Relaxed point defects in Sc2CuSi (Amm2)

Each is one defect in a periodic cell, named by the atoms that it adds and removes. Nearby atoms may have rearranged, and its site needn't be the most stable one. Unless it was free, the lattice is the bulk crystal's, which may come from another functional.

One Sc vacancy (Cu12Sc23Si12, net moment 1.4 μB), relaxed in r2SCAN+rVV10:
47
Lattice="0 0 9.9741 -7.7311 5.6409 -4.9871 -7.7311 -5.6409 4.9871" pbc="T T T"
Cu -7.745 3.792 -2.839
Sc -7.718 3.786 -0.068
Sc -15.452 -0.005 0.034
Sc -11.592 -0.079 0.112
Si -5.797 1.91 0.646
Si -9.656 1.853 0.669
Cu -7.7 -1.929 2.113
Cu -3.875 -1.906 2.106
Cu -11.6 1.826 2.148
Cu -7.71 1.92 2.109
Cu -3.884 1.91 2.12
Cu -7.724 5.61 2.095
Cu -13.741 0.071 2.626
Sc -9.549 0.012 2.809
Sc -5.785 0.001 2.808
Sc -2.002 0.008 2.816
Sc -9.672 3.726 2.821
Sc -5.788 3.78 2.845
Sc -11.613 1.831 4.938
Sc -11.595 -1.877 4.951
Sc -7.728 -1.913 4.959
Sc -3.867 -1.902 4.991
Sc -7.731 1.891 5.006
Sc -3.876 1.946 5.071
Si -9.687 -3.765 5.64
Si -13.509 -0.032 5.633
Si -9.665 -0.027 5.648
Si -5.794 -0.008 5.616
Si -5.789 -3.779 5.722
Si -1.942 -0.008 5.654
Si -9.681 3.768 5.656
Si -5.797 3.786 5.8
Cu -7.752 -3.757 7.103
Cu -11.583 -0.033 7.107
Cu -7.74 -0.038 7.089
Cu -3.866 0.019 7.095
Sc -9.673 -1.912 7.82
Sc -5.788 -1.873 7.79
Sc -5.861 1.795 7.791
Sc -9.68 1.878 7.807
Sc -7.676 -3.823 9.891
Sc -3.88 0.013 9.93
Sc -7.714 -0.016 9.955
Si -9.615 -1.905 10.645
Si -5.789 -1.913 10.635
Sc -9.599 -3.793 12.785
Sc -5.774 -3.816 12.795

One Cu vacancy (Cu11Sc24Si12, net moment 2.6 μB), relaxed in r2SCAN+rVV10:
47
Lattice="0 0 9.9741 -7.7311 5.6409 -4.9871 -7.7311 -5.6409 4.9871" pbc="T T T"
Cu -7.731 3.759 -2.869
Sc 0 0 0.034
Sc -7.731 3.823 0.032
Si -9.657 1.885 0.643
Si -5.806 1.885 0.643
Cu -11.597 -1.885 2.09
Cu -7.731 -1.906 2.094
Cu -3.865 -1.885 2.09
Cu -11.597 1.885 2.09
Cu -7.731 1.906 2.094
Cu -3.865 1.885 2.09
Sc -13.526 0 2.805
Sc -9.668 0 2.79
Sc -5.795 0 2.79
Sc -1.936 0 2.805
Sc -9.698 3.752 2.788
Sc -5.765 3.752 2.788
Sc -11.582 -1.882 4.943
Sc -7.731 -1.898 4.93
Sc -3.88 -1.882 4.943
Sc -11.582 1.882 4.943
Sc -7.731 1.898 4.93
Sc -3.88 1.882 4.943
Si -9.661 -3.767 5.632
Si -5.801 -3.767 5.632
Si -13.494 0 5.619
Si -9.655 0 5.632
Si -5.807 0 5.632
Si -1.968 0 5.619
Si -9.661 3.767 5.632
Si -5.801 3.767 5.632
Cu -7.731 -3.759 7.105
Cu -11.589 0 7.089
Cu -7.731 0 7.076
Cu -3.873 0 7.089
Sc -9.648 -1.883 7.783
Sc -5.814 -1.883 7.783
Sc -9.648 1.883 7.783
Sc -5.814 1.883 7.783
Sc -11.605 0 9.928
Sc -3.857 0 9.928
Sc -7.731 -3.823 10.006
Sc -7.731 0 9.951
Si -9.657 -1.885 10.617
Si -5.806 -1.885 10.617
Sc -9.698 -3.752 12.763
Sc -5.765 -3.752 12.763

One Si vacancy (Cu12Sc24Si11, net moment 2.8 μB), relaxed in r2SCAN+rVV10:
47
Lattice="0 0 9.9741 -7.7311 5.6409 -4.9871 -7.7311 -5.6409 4.9871" pbc="T T T"
Cu -7.727 3.783 -2.882
Sc -7.778 3.741 -0.039
Si -9.672 1.868 0.642
Si -5.798 1.914 0.636
Cu -11.601 -1.858 2.105
Cu -7.726 -1.892 2.094
Cu -3.87 -1.892 2.094
Cu -11.601 1.858 2.105
Cu -7.726 1.892 2.094
Cu -3.87 1.892 2.094
Sc -13.529 0 2.741
Sc -9.654 0 2.793
Sc -5.798 0 2.799
Sc -1.942 0 2.793
Sc -9.667 3.746 2.789
Sc -5.798 3.756 2.8
Sc -11.549 -1.9 4.948
Sc -11.549 1.9 4.948
Sc -7.731 -1.89 4.952
Sc -3.866 -1.89 4.952
Sc -7.731 1.89 4.952
Sc -3.866 1.89 4.952
Si -9.656 -3.773 5.63
Si -5.798 -3.766 5.621
Si -9.675 0 5.622
Si -5.798 0 5.646
Si -1.922 0 5.622
Si -9.656 3.773 5.63
Si -5.798 3.766 5.621
Cu -7.727 -3.783 7.092
Cu -15.433 0 7.052
Cu -11.626 0 7.052
Cu -7.741 0 7.084
Cu -3.856 0 7.084
Sc -9.661 -1.895 7.776
Sc -5.798 -1.907 7.788
Sc -9.661 1.895 7.776
Sc -5.798 1.907 7.788
Sc -7.778 -3.741 9.935
Sc -15.452 0 9.902
Sc -11.607 0 9.902
Sc -7.742 0 9.927
Sc -3.855 0 9.927
Si -9.672 -1.868 10.617
Si -5.798 -1.914 10.61
Sc -5.798 -3.756 12.774
Sc -9.667 -3.746 12.763
